Relaxed surfaces of RbN5Hf2Zr2 (R3m)

Miller indices refer to the conventional cell with roughly a = 3.2 Å, c = 44.2 Å. A slab's termination, or an adsorbate's site, needn't be the most stable one. Unless it was free, the lattice is the bulk crystal's, which may come from another functional.

A (0001) slab (4 Hf, 10 N, 2 Rb and 4 Zr atoms), relaxed in r2SCAN with the first 10 atoms held:
20
Lattice="3.2514 0 0 0 5.6315 0 0 0 30.616" pbc="T T F"
N 0 0 12.678
N 1.626 2.816 12.678
Zr 1.626 0.939 14.06
Zr 0 3.754 14.06
N 0 1.877 15.235
N 1.626 4.693 15.235
Zr 0 0 16.629
Zr 1.626 2.816 16.629
N 0 1.877 18.038
N 1.626 4.693 18.038
Rb 0 5.561 8.116
N 1.626 0.917 10.282
N 0 3.776 10.326
Hf 0 1.89 11.178
Hf 1.626 4.683 11.254
Hf 1.626 0.928 19.436
Hf 0 3.768 19.519
N 0 0.022 20.383
N 1.626 2.793 20.429
Rb 0 1.804 22.543

A (01-12) slab (8 Hf, 20 N, 4 Rb and 8 Zr atoms), relaxed in r2SCAN with the first 16 atoms held:
40
Lattice="3.2514 0 0 0 14.8353 0 0 0 28.7675" pbc="T T F"
Zr 1.626 5.436 12.28
Rb 0 14.091 12.438
N 0 3.947 13.036
Hf 1.626 10.761 12.96
Zr 0 7.865 13.536
Hf 1.626 2.408 13.786
N 0 11.622 14.015
N 1.626 6.363 14.291
N 0 1.345 14.597
N 1.626 9.144 14.646
Zr 0 5.08 15.073
Rb 1.626 13.735 15.231
N 1.626 3.59 15.83
Hf 0 10.405 15.753
Zr 1.626 7.509 16.329
Hf 0 2.051 16.579
Zr 0 8.492 8.188
N 1.626 7.028 8.67
N 1.626 9.8 9.081
Zr 0 5.756 9.564
N 1.626 4.291 10.272
Hf 0 10.899 10.27
Zr 1.626 8.174 10.76
Hf 0 2.948 11.155
N 1.626 11.888 11.154
N 0 6.718 11.478
N 1.626 1.772 11.78
N 0 9.506 11.839
N 1.626 11.284 16.778
N 0 5.952 17.074
N 0 8.774 17.246
N 1.626 0.982 17.359
Zr 1.626 4.579 17.747
Rb 0 13.382 18.09
N 0 3.312 18.506
Hf 1.626 10.138 18.505
Hf 1.626 1.583 19.352
N 0 10.903 19.476
N 0 0.614 20.062
Rb 1.626 12.877 21.115

A (01-15) slab (8 Hf, 20 N, 4 Rb and 8 Zr atoms), relaxed in r2SCAN with the first 18 atoms held:
40
Lattice="3.2514 0 0 1.6257 15.4462 0 0 0 27.7812" pbc="T T F"
N 1.626 10.991 11.783
N 3.251 8.44 11.955
N 3.251 2.764 12.115
Hf 1.626 1.115 12.574
N 1.626 15.369 13.179
Zr 3.251 6.527 13.315
Hf 1.626 9.48 13.272
Rb 3.251 12.85 13.361
N 1.626 4.914 13.786
Zr 3.251 3.51 14.323
N 3.251 10.135 14.466
N 1.626 7.585 14.638
N 1.626 1.908 14.798
Hf 3.251 0.259 15.257
N 3.251 14.514 15.862
Zr 1.626 5.672 15.998
Hf 3.251 8.625 15.954
Rb 1.626 11.994 16.044
Zr 3.251 8.155 8.196
N 1.626 6.63 8.398
Zr 3.251 5.214 9.048
N 1.626 9.273 9.341
N 1.626 3.637 9.457
Hf 3.251 2.191 10.086
Rb 1.626 13.985 10.204
N 1.626 0.865 10.445
Zr 1.626 7.359 10.662
Hf 3.251 10.129 10.682
N 3.251 5.786 11.101
Zr 1.626 4.382 11.693
N 3.251 3.984 16.434
Zr 1.626 2.521 16.87
N 3.251 6.69 17.042
N 1.626 9.289 17.098
N 3.251 1.167 17.376
Hf 3.251 14.755 17.924
N 1.626 13.699 18.457
Hf 1.626 7.835 18.595
Rb 3.251 11.156 19.42
N 3.251 8.307 19.613

A (10-11) slab (8 Hf, 20 N, 4 Rb and 8 Zr atoms), relaxed in r2SCAN with the first 18 atoms held:
40
Lattice="3.2514 0 0 -1.6257 14.7459 0 0 0 29.4167" pbc="T T F"
Hf 1.626 11.723 12.455
Zr 1.626 6.365 12.797
N 1.626 2.608 13.037
N 0 12.767 13.329
Zr 0 8.988 13.57
N 0 5.046 13.822
Rb 0 0.327 14.123
N 1.626 10.454 14.417
N 1.626 7.657 14.596
Hf 1.626 3.677 14.849
Hf 0 11.902 15.265
Zr 0 6.545 15.607
N 0 2.787 15.847
N 1.626 12.946 16.139
Zr 1.626 9.167 16.38
N 1.626 5.225 16.632
Rb 1.626 0.506 16.933
N 0 10.633 17.227
Zr 0 8.524 8.198
N 1.626 9.99 8.817
N 1.626 7.196 8.966
Hf 0 11.273 9.765
Zr 0 6.11 10.076
N 1.626 12.457 10.419
Rb 1.626 0.034 10.72
Zr 1.626 8.733 10.785
N 1.626 4.857 11.1
N 0 10.262 11.588
N 0 7.452 11.759
Hf 0 3.66 12.151
N 0 7.751 17.366
Hf 0 3.719 17.73
Hf 1.626 12.168 18.077
Zr 1.626 6.484 18.332
N 1.626 2.861 18.633
N 0 13.106 18.883
N 0 5.424 19.261
Rb 0 0.287 20.52
Hf 1.626 3.852 20.495
N 0 3.127 21.327

A (01-18) slab (10 Hf, 25 N, 5 Rb and 10 Zr atoms), relaxed in r2SCAN with the first 19 atoms held:
50
Lattice="3.2514 0 0 0 16.521 0 0 0 28.6854" pbc="T T F"
Zr 1.626 12.124 11.995
N 0 10.467 12.203
Hf 1.626 8.765 12.388
Rb 1.626 4.975 12.562
N 0 7.491 12.791
N 0 16.094 12.966
N 1.626 2.117 13.211
Zr 0 13.985 13.998
N 1.626 12.317 14.2
Hf 1.626 0.385 14.435
Zr 0 10.845 14.503
N 1.626 9.187 14.711
Hf 0 7.485 14.896
Rb 0 3.695 15.07
N 1.626 6.211 15.3
N 1.626 14.814 15.474
N 0 0.838 15.719
Zr 1.626 12.706 16.506
N 0 11.037 16.709
N 0 1.731 8.249
N 1.626 14.839 9.089
Zr 0 16.434 9.079
Hf 1.626 2.583 9.354
Rb 0 6.562 9.621
Zr 0 13.399 9.56
N 1.626 11.754 9.707
Hf 0 10.209 10.093
N 1.626 8.863 10.241
N 1.626 0.785 10.487
N 0 3.337 10.626
Zr 1.626 15.246 11.532
N 0 13.609 11.695
Hf 0 1.698 11.957
Zr 1.626 9.552 16.949
Hf 0 15.652 17.031
N 0 7.886 17.238
Hf 1.626 6.153 17.413
N 0 13.573 17.718
Rb 1.626 2.342 17.755
N 0 4.886 17.815
N 1.626 15.994 18.383
Zr 0 11.462 18.991
Zr 0 8.243 19.349
N 1.626 9.793 19.255
Hf 1.626 14.034 19.327
N 1.626 6.739 19.636
Hf 0 4.921 19.897
N 1.626 3.755 20.325
N 0 13.181 20.28
Rb 0 1.4 20.844

A (10-14) slab (8 Hf, 20 N, 4 Rb and 8 Zr atoms), relaxed in r2SCAN with the first 17 atoms held:
40
Lattice="3.2514 0 0 0 15.1874 0 0 0 28.944" pbc="T T F"
Zr 1.626 7.683 12.153
N 0 9.28 12.714
N 0 1.314 12.809
N 1.626 3.855 13.129
Hf 1.626 10.86 13.279
N 0 6.564 13.407
N 0 12.048 13.945
Rb 1.626 14.461 14.298
Hf 0 2.7 14.393
Zr 1.626 5.658 14.606
Zr 0 8.379 14.881
N 1.626 9.976 15.442
N 1.626 2.01 15.537
N 0 4.551 15.858
Hf 0 11.556 16.008
N 1.626 7.26 16.135
N 1.626 12.744 16.673
N 0 5.298 8.305
Zr 1.626 4.353 9.175
Zr 0 7.01 9.542
N 1.626 8.57 9.943
N 0 3.204 10.504
N 1.626 5.898 10.651
Hf 0 9.967 10.72
Rb 0 13.582 11.045
N 1.626 11.242 11.149
Hf 1.626 2.196 11.733
Zr 0 4.976 11.896
Hf 1.626 3.301 17.197
Rb 0 15.185 17.251
Zr 0 6.152 17.444
Zr 1.626 9.17 17.483
N 0 10.462 18.026
N 0 2.596 18.245
N 1.626 5.194 18.447
Hf 1.626 12.267 18.711
N 0 13.257 19.379
Hf 0 3.845 19.925
Rb 1.626 0.397 20.728
N 1.626 3.227 20.856

A (10-14) slab (12 Hf, 30 N, 6 Rb and 12 Zr atoms), relaxed in r2SCAN with the first 17 atoms held:
60
Lattice="3.2514 0 0 0 15.1874 0 0 0 34.4007" pbc="T T F"
Zr 0 8.379 14.881
N 1.626 9.976 15.442
N 1.626 2.01 15.537
N 0 4.551 15.858
Hf 0 11.556 16.008
N 1.626 7.26 16.135
N 1.626 12.744 16.673
Rb 0 15.157 17.026
Hf 1.626 3.396 17.121
Zr 0 6.354 17.335
Zr 1.626 9.075 17.609
N 0 10.672 18.171
N 0 2.706 18.266
N 1.626 5.247 18.586
Hf 1.626 12.252 18.736
N 0 7.956 18.863
N 0 13.44 19.402
N 0 5.339 8.307
Zr 1.626 4.382 9.165
Zr 0 7.01 9.584
N 1.626 8.571 9.996
N 0 3.238 10.486
N 1.626 5.902 10.677
Hf 0 9.969 10.734
Rb 0 13.57 10.763
N 1.626 11.259 11.152
Hf 1.626 2.23 11.684
Zr 0 4.988 11.913
Zr 1.626 7.651 12.217
N 0 1.352 12.736
N 0 9.295 12.7
N 1.626 3.828 13.127
Hf 1.626 10.919 13.293
N 0 6.587 13.466
N 0 12.057 13.915
Rb 1.626 14.458 14.075
Hf 0 2.663 14.4
Zr 1.626 5.635 14.647
Rb 1.626 0.736 19.861
Hf 0 4.093 19.875
Zr 1.626 7.046 20.128
Zr 0 9.736 20.295
N 1.626 11.361 20.877
N 1.626 3.388 20.967
N 0 5.961 21.306
Hf 0 12.974 21.443
N 1.626 8.647 21.611
N 1.626 14.104 22.179
Hf 1.626 4.684 22.649
Rb 0 1.367 22.802
Zr 0 7.538 22.924
Zr 1.626 10.56 22.918
N 0 11.821 23.48
N 0 3.971 23.679
N 1.626 6.559 23.916
Hf 1.626 13.608 24.201
N 0 14.592 24.883
Hf 0 5.182 25.383
Rb 1.626 1.717 26.289
N 1.626 4.54 26.304
